Relaxed surfaces of Ba4Nb2O9 (P-62m)

Miller indices refer to the conventional cell with roughly a = 10.2 Å, c = 8.4 Å. A slab's termination, or an adsorbate's site, needn't be the most stable one. Unless it was free, the lattice is the bulk crystal's, which may come from another functional.

A (10-11) slab (24 Ba, 12 Nb and 54 O atoms), relaxed in PBEsol with the first 35 atoms held:
90
Lattice="10.2153 0 0 5.1076 12.2057 0 0 0 29.407" pbc="T T F"
O 6.771 5.166 12.437
O 9.378 11.369 12.369
Ba 3.293 1.66 12.538
O 11.011 7.692 12.605
O 8.635 1.426 12.76
Nb 10.215 9.746 12.767
O 4.151 4.278 13.281
Ba 6.818 10.214 13.258
O 9.259 4.125 13.427
O 11.89 10.318 13.368
O 0.901 0.573 13.571
Ba 8.6 6.663 13.583
Nb 10.215 2.566 13.773
O 4.4 8.932 13.995
Ba 6.806 2.888 14.122
O 1.664 3.237 14.271
O 9.378 9.267 14.367
Ba 13.845 11.587 14.704
O 4.27 1.702 15.04
O 6.771 7.732 15.136
Ba 11.914 8.081 15.285
O 9.508 2.037 15.412
Nb 5.108 8.403 15.634
Ba 3.493 4.306 15.824
O 6.009 10.396 15.836
O 6.782 0.651 16.039
O 4.151 6.844 15.98
Ba 1.71 0.755 16.149
O 9.259 6.691 16.126
Nb 5.108 1.223 16.64
O 13.743 9.543 16.647
O 5.903 3.277 16.802
Ba 8.4 9.309 16.869
O 11.879 5.803 16.97
O 9.378 11.805 17.038
O 4.018 3.207 8.052
Ba 3.662 5.625 8.815
O 6.75 1.871 8.995
O 9.201 8.148 9.075
Ba 1.892 2.091 9.331
Nb 5.192 2.678 9.433
O 5.932 4.586 9.702
O 4.177 1.098 9.913
O 11.961 6.962 9.915
Ba 8.756 10.729 9.882
O 9.434 1.133 10.021
Ba 7.167 6.924 10.243
Nb 10.337 7.69 10.473
O 3.41 3.898 10.62
O 10.979 9.64 10.74
Ba 8.394 3.457 10.839
O 9.434 6.024 10.889
O 6.775 12.116 10.857
Ba 6.891 0.118 11.064
O 4.584 6.465 11.117
O 5.762 2.712 11.536
Nb 10.215 0.489 11.568
O 10.947 2.571 11.68
O 8.565 8.718 11.66
Nb 5.082 4.708 11.751
Ba 13.415 8.677 11.811
O 14.452 11.053 11.78
Ba 11.822 5.031 12.222
O 14.58 12.173 17.46
O 3.411 2.247 17.64
Ba 6.781 5.893 17.586
O 10.99 8.373 17.604
Nb 10.179 6.254 17.687
O 5.806 8.437 17.68
Ba 8.225 2.277 17.842
Nb 5.093 10.487 17.877
O 9.632 4.491 18.07
Ba 11.866 10.725 18.385
O 4.182 4.925 18.492
O 6.777 11.05 18.539
O 5.771 1.318 18.628
Ba 3.199 7.526 18.611
O 8.668 7.307 18.743
Nb 5.049 3.266 18.938
Ba 1.847 4.104 19.327
O 6.683 3.928 19.41
O 4.27 9.939 19.405
O 9.347 9.917 19.407
Ba 3.606 0.208 19.559
O 11.107 6.46 19.559
Nb 10.226 8.25 19.999
Ba 7.086 8.865 20.197
O 3.917 2.776 20.326
O 11.859 9.043 20.292
O 9.152 8.107 21.452

A (10-10) slab (24 Ba, 12 Nb and 54 O atoms), relaxed in PBEsol with the first 54 atoms held:
90
Lattice="8.4093 0 0 0 10.2153 0 0 0 33.4097" pbc="T T F"
Ba 0 1.478 12.282
Ba 4.205 1.878 12.282
O 1.842 3.433 12.282
O 6.567 3.433 12.282
Nb 2.672 5.108 12.282
Nb 5.737 5.108 12.282
O 4.205 6.699 12.282
Ba 1.994 8.505 12.282
Ba 6.416 8.505 12.282
O 2.343 0.707 13.718
O 6.067 0.707 13.718
O 4.205 4.312 13.66
O 1.842 5.945 13.732
O 6.567 5.945 13.732
O 0 9.314 13.926
O 0 1.58 15.102
Ba 4.205 6.723 15.079
Nb 1.52 0 15.23
Nb 6.89 0 15.23
Ba 1.994 3.409 15.224
Ba 6.416 3.409 15.224
Ba 0 6.923 15.425
O 2.343 8.552 15.374
O 6.067 8.552 15.374
O 2.343 0.956 16.599
O 6.067 0.956 16.599
O 0 4.428 16.747
O 0 9.536 16.663
O 2.343 6.064 16.81
O 6.067 6.064 16.81
Ba 0 1.815 17.985
O 2.343 3.444 18.036
O 6.067 3.444 18.036
Nb 1.52 5.108 18.179
Nb 6.89 5.108 18.179
Ba 1.994 8.517 18.186
Ba 6.416 8.517 18.186
Ba 4.205 1.615 18.331
O 0 6.688 18.307
O 0 4.207 19.484
O 1.842 0.837 19.678
O 6.567 0.837 19.678
O 2.343 5.815 19.692
O 6.067 5.815 19.692
O 4.205 9.42 19.75
Nb 2.672 0 21.128
Nb 5.737 0 21.128
O 4.205 1.591 21.128
Ba 1.994 3.397 21.128
Ba 6.416 3.397 21.128
Ba 0 6.586 21.128
Ba 4.205 6.985 21.128
O 1.842 8.541 21.128
O 6.567 8.541 21.128
O 2.411 1.125 8.116
O 5.998 1.125 8.116
O 0 9.496 8.217
Nb 1.556 10.213 9.236
Nb 6.853 10.213 9.236
Ba 0 7.202 9.306
O 2.365 8.495 9.403
O 6.044 8.495 9.403
O 0 1.58 9.58
Ba 2.066 3.103 9.573
Ba 6.344 3.103 9.573
Ba 4.205 6.836 9.58
O 1.887 5.86 10.737
O 6.523 5.86 10.737
O 2.278 0.795 10.835
O 6.132 0.795 10.835
O 4.205 4.284 10.912
O 0 9.149 10.857
O 4.205 9.392 22.498
O 0 4.042 22.552
O 2.278 5.903 22.575
O 6.132 5.903 22.575
O 1.887 0.752 22.673
O 6.523 0.752 22.673
Ba 4.205 1.728 23.829
O 0 6.687 23.829
Ba 2.066 8.21 23.837
Ba 6.344 8.21 23.837
O 2.365 3.387 24.007
O 6.044 3.387 24.007
Ba 0 2.094 24.104
Nb 1.556 5.106 24.174
Nb 6.853 5.106 24.174
O 0 4.389 25.193
O 2.411 6.233 25.294
O 5.998 6.233 25.294

A (10-11) slab (24 Ba, 12 Nb and 54 O atoms), relaxed in PBEsol with the first 32 atoms held:
90
Lattice="10.2153 0 0 5.1076 12.2057 0 0 0 27.9316" pbc="T T F"
Ba 6.806 0.14 11.8
O 4.4 6.367 11.864
Nb 10.215 0.472 12.139
O 5.787 2.618 12.196
O 8.624 8.69 12.224
Ba 13.445 8.69 12.224
O 10.895 2.557 12.253
Nb 5.108 4.703 12.31
Ba 11.914 5.035 12.649
O 14.616 11.014 12.584
O 9.378 11.369 12.937
O 6.771 5.166 13.006
Ba 3.293 1.66 13.106
O 11.011 7.692 13.174
O 8.635 1.426 13.328
Nb 10.215 9.746 13.335
O 4.151 4.278 13.85
Ba 6.818 10.214 13.827
O 11.89 10.318 13.937
O 9.259 4.125 13.995
O 0.901 0.573 14.139
Ba 8.6 6.663 14.151
Nb 10.215 2.566 14.342
O 4.4 8.932 14.563
Ba 6.806 2.888 14.69
O 1.664 3.237 14.839
O 9.378 9.267 14.936
Ba 13.845 11.587 15.272
O 4.27 1.702 15.608
O 6.771 7.732 15.705
Ba 11.914 8.081 15.854
O 9.508 2.037 15.98
O 14.06 10.277 7.566
O 5.347 7.391 7.919
Ba 8.69 1.239 8.168
Nb 4.949 9.097 8.499
O 4.074 3.177 8.61
Ba 11.749 9.207 8.769
O 9.885 3.015 8.953
Ba 3.748 5.731 9.291
O 6.751 1.887 9.516
O 9.435 8.229 9.544
O 6.446 9.612 9.455
O 3.678 8.568 9.735
Ba 1.792 2.246 9.772
Nb 5.121 2.651 10.038
Ba 7.077 7.013 10.247
O 5.913 4.577 10.321
Ba 8.54 10.751 10.425
O 4.274 1.014 10.475
O 11.815 6.962 10.48
O 9.173 0.742 10.611
Ba 8.47 3.477 11.179
O 3.481 3.767 11.186
Nb 10.201 7.628 11.162
O 11.049 9.702 11.236
O 9.271 6.04 11.442
O 1.682 0.014 11.48
Nb 5.09 8.337 16.186
Ba 3.478 4.267 16.392
O 5.953 10.367 16.353
O 6.763 1.026 16.523
O 10.186 6.261 16.459
O 3.938 6.856 16.533
Ba 1.567 0.564 16.785
Nb 4.983 0.937 17.171
O 13.71 9.569 17.175
O 9.625 11.39 17.307
Ba 8.198 9.147 17.509
O 14.496 12.081 18.069
O 3.624 2.131 18.203
O 5.688 8.43 18.197
Ba 8.318 2.106 18.312
O 5.478 4.307 18.342
Nb 10.417 6.194 18.272
O 11.459 7.925 18.401
Nb 5.072 10.356 18.506
O 12.163 5.294 18.618
Ba 11.984 10.579 18.795
O 6.741 11.006 18.917
O 5.899 1.174 18.999
O 9.562 4.524 18.969
O 8.975 7.18 19.016
Ba 3.571 7.252 19.104
Nb 5.177 2.939 19.596
Ba 1.664 3.21 19.748
Ba 7.331 5.582 19.715
O 14.152 9.862 19.911
O 6.764 3.27 20.486
O 3.832 3.403 20.767

A (11-22) slab (48 Ba, 24 Nb and 108 O atoms), relaxed in PBEsol with the first 66 atoms held:
180
Lattice="13.2313 0 0 0 17.6934 0 0 0 28.7848" pbc="T T F"
Ba 0.179 0 12.693
Ba 6.746 3.143 12.733
Nb 4.379 5.898 12.714
Nb 10.986 8.847 12.704
Nb 4.379 11.796 12.714
Ba 6.746 14.55 12.733
O 6.565 6.026 12.882
Ba 13.207 6.05 12.86
Ba 6.486 8.847 12.947
O 13.189 8.847 12.875
Ba 13.207 11.644 12.86
O 6.565 11.668 12.882
O 2.571 5.754 13.135
O 9.166 8.847 13.127
O 2.571 11.939 13.135
Ba 9.235 0 13.267
Ba 9.244 5.905 13.259
Ba 9.244 11.789 13.259
Ba 2.766 2.942 13.427
Ba 2.757 8.847 13.435
Ba 2.766 14.751 13.427
O 2.881 0 13.529
O 9.492 3.093 13.507
O 9.492 14.601 13.507
O 4.82 4.465 14.318
O 4.82 13.228 14.318
O 11.346 7.469 14.392
O 11.346 10.225 14.392
O 4.649 7.202 14.459
O 4.649 10.491 14.459
O 0.651 4.318 14.716
O 0.651 13.376 14.716
O 7.162 1.45 14.777
O 7.162 16.243 14.777
O 0.458 1.436 14.875
O 0.458 16.257 14.875
O 7.572 4.529 15.088
Nb 6.31 5.898 15.06
Nb 12.934 8.847 15.07
Nb 6.31 11.796 15.06
O 7.572 13.165 15.088
O 0.877 7.396 15.178
O 7.38 7.41 15.246
O 0.877 10.297 15.178
O 7.38 10.283 15.246
Nb 7.043 0 15.95
Ba 9.467 8.847 15.94
Nb 0.435 2.949 15.96
Ba 2.802 5.703 15.979
Ba 2.802 11.99 15.979
Nb 0.435 14.744 15.96
O 9.245 0 16.122
O 2.621 2.821 16.129
Ba 9.264 2.797 16.107
O 2.621 14.873 16.129
Ba 9.264 14.896 16.107
Ba 2.542 0 16.194
O 5.223 0 16.373
O 11.859 3.093 16.382
O 11.859 14.601 16.382
Ba 5.3 2.942 16.506
Ba 5.291 8.847 16.513
Ba 5.3 14.751 16.506
Ba 12.045 0 16.681
Ba 12.054 5.905 16.673
Ba 12.054 11.789 16.673
O 8.379 1.435 8.469
O 1.83 1.6 8.485
O 8.36 4.563 8.51
O 8.332 13.101 8.475
O 1.815 16.168 8.498
O 8.424 16.23 8.461
O 3.072 11.121 8.666
O 3.271 5.543 8.833
O 9.935 8.418 8.808
O 0.044 5.413 8.857
O 13.12 11.303 8.875
O 6.665 8.424 9.009
Nb 8.349 14.693 9.438
Nb 1.791 0.048 9.477
Nb 8.323 2.966 9.466
Ba 10.436 5.691 9.548
Ba 10.306 0.016 9.635
Ba 3.792 8.792 9.594
Nb 1.576 11.581 9.63
Ba 10.41 11.946 9.57
Ba 3.841 2.832 9.695
O 10.435 2.848 9.749
Nb 1.668 5.689 9.72
O 10.446 14.658 9.729
Ba 3.796 14.933 9.727
Ba 13.086 2.773 9.775
Nb 8.363 8.645 9.754
Ba 12.718 8.829 9.809
O 3.904 17.668 9.802
O 13.144 0.041 9.889
O 6.482 2.954 9.934
Ba 6.433 5.739 9.873
O 6.51 14.743 9.945
Ba 13.131 15.061 9.861
Ba 6.73 17.683 9.852
Ba 6.527 11.978 9.979
O 1.633 13.283 10.405
O 1.544 7.391 10.476
O 8.341 10.319 10.589
O 1.596 4.291 10.95
O 8.343 7.196 10.903
O 1.516 10.26 10.913
O 8.729 4.257 11.207
O 8.647 13.339 11.206
O 2.096 1.3 11.25
O 8.607 1.548 11.288
O 8.727 16.071 11.267
O 2.056 16.293 11.28
O 4.604 4.501 11.55
O 11.193 10.247 11.516
O 4.586 13.187 11.533
O 11.207 7.385 11.58
O 4.506 10.278 11.638
O 4.467 7.44 11.671
Nb 3.697 0 11.842
Nb 10.263 2.935 11.796
O 11.498 4.369 11.849
Nb 10.265 14.687 11.78
O 11.344 13.117 11.892
O 11.529 16.051 11.971
O 11.267 1.362 12.108
O 4.777 1.512 12.103
O 4.747 16.141 12.097
O 5.49 5.661 16.809
O 12.061 8.889 16.835
O 5.448 11.897 16.803
O 0.845 4.352 17.636
O 0.902 13.336 17.619
O 7.375 1.406 17.703
O 7.382 16.354 17.72
O 0.712 1.58 17.757
O 9.847 4.805 17.768
O 9.881 12.541 17.768
O 0.71 16.108 17.761
O 3.259 7.901 17.895
Nb 8.919 0.018 18.321
Nb 2.347 14.701 18.332
Nb 2.301 3.017 18.353
O 3.584 13.337 18.524
O 3.479 1.533 18.622
O 10.092 1.487 18.555
O 3.43 4.473 18.632
O 3.449 16.239 18.619
O 10.097 16.252 18.602
O 9.697 7.586 18.899
Ba 5.522 0.018 18.978
Ba 12.078 3.147 19.074
O 5.889 8.889 19.104
Ba 12.125 14.551 19.051
Ba 5.401 6.208 19.18
Ba 5.602 11.505 19.203
Ba 11.8 8.935 19.348
O 11.96 11.672 19.315
Nb 9.874 5.711 19.351
O 11.896 6.014 19.357
Ba 1.582 0.026 19.599
Nb 2.977 8.631 19.567
Nb 9.829 12.076 19.566
O 1.137 8.521 19.797
O 3.281 10.479 19.847
O 7.953 12.607 19.799
Ba 1.268 5.785 19.921
Ba 1.25 11.96 19.881
O 8.064 0.078 20.025
Ba 8.297 2.872 20.001
O 1.383 2.985 20.002
O 8.007 5.676 19.973
O 1.436 14.63 19.993
O 9.639 10.286 20.135
Ba 8.37 15.005 20.24
Ba 7.927 8.488 20.335
O 10.209 4.166 20.522
O 10.32 13.621 20.591
O 3.499 7.243 20.68

A (11-20) slab (24 Ba, 12 Nb and 54 O atoms), relaxed in PBEsol with the first 39 atoms held:
90
Lattice="8.4093 0 0 0 17.6934 0 0 0 24.4958" pbc="T T F"
O 0 4.382 10.457
O 0 13.312 10.457
O 4.205 7.469 10.573
O 4.205 10.225 10.573
O 0 1.644 10.679
O 0 16.049 10.679
O 2.343 3.093 11.441
O 6.067 3.093 11.441
O 2.343 14.601 11.441
O 6.067 14.601 11.441
Ba 1.994 0 11.488
Ba 6.416 0 11.488
Ba 1.994 5.905 11.476
Ba 6.416 5.905 11.476
O 1.842 8.847 11.452
O 6.567 8.847 11.452
Ba 1.994 11.789 11.476
Ba 6.416 11.789 11.476
Ba 4.205 8.847 13.008
Ba 0 3.143 13.071
Ba 0 14.55 13.071
O 4.205 0 13.294
Ba 4.205 2.797 13.27
O 0 6.026 13.305
O 0 11.668 13.305
Ba 4.205 14.896 13.27
Ba 0 8.847 13.407
O 2.343 4.529 13.929
O 6.067 4.529 13.929
O 2.343 13.165 13.929
O 6.067 13.165 13.929
O 1.842 1.45 14.048
O 6.567 1.45 14.048
O 1.842 16.243 14.048
O 6.567 16.243 14.048
O 2.343 7.41 14.178
O 6.067 7.41 14.178
O 2.343 10.283 14.178
O 6.067 10.283 14.178
Ba 4.205 0 8.114
Ba 0 5.603 8.196
Ba 0 12.09 8.196
Ba 4.205 6.171 8.306
Ba 4.205 11.523 8.306
O 0 2.846 8.368
O 4.205 8.847 8.363
O 0 14.848 8.368
Ba 0 0 8.508
O 2.331 4.448 8.89
O 6.078 4.448 8.89
O 2.331 13.245 8.89
O 6.078 13.245 8.89
O 1.837 7.308 9.006
O 6.573 7.308 9.006
O 1.837 10.385 9.006
O 6.573 10.385 9.006
O 2.377 1.386 9.096
O 6.033 1.386 9.096
O 2.377 16.307 9.096
O 6.033 16.307 9.096
Nb 1.554 2.963 9.73
Nb 6.855 2.963 9.73
Nb 2.629 8.847 9.742
Nb 5.78 8.847 9.742
Nb 1.554 14.73 9.73
Nb 6.855 14.73 9.73
Nb 2.695 0 14.916
Nb 5.714 0 14.916
Nb 1.506 5.874 14.923
Nb 6.903 5.874 14.923
Nb 1.506 11.819 14.923
Nb 6.903 11.819 14.923
O 0 4.378 15.483
O 0 13.316 15.483
O 4.205 1.467 15.592
O 4.205 16.227 15.592
O 0 7.272 15.736
O 0 10.421 15.736
Ba 2.073 2.94 16.297
Ba 6.337 2.94 16.297
Ba 1.941 8.847 16.318
Ba 6.469 8.847 16.318
Ba 2.073 14.753 16.297
Ba 6.337 14.753 16.297
O 1.899 0 16.557
O 6.51 0 16.557
O 2.3 5.614 16.552
O 6.109 5.614 16.552
O 2.3 12.079 16.552
O 6.109 12.079 16.552
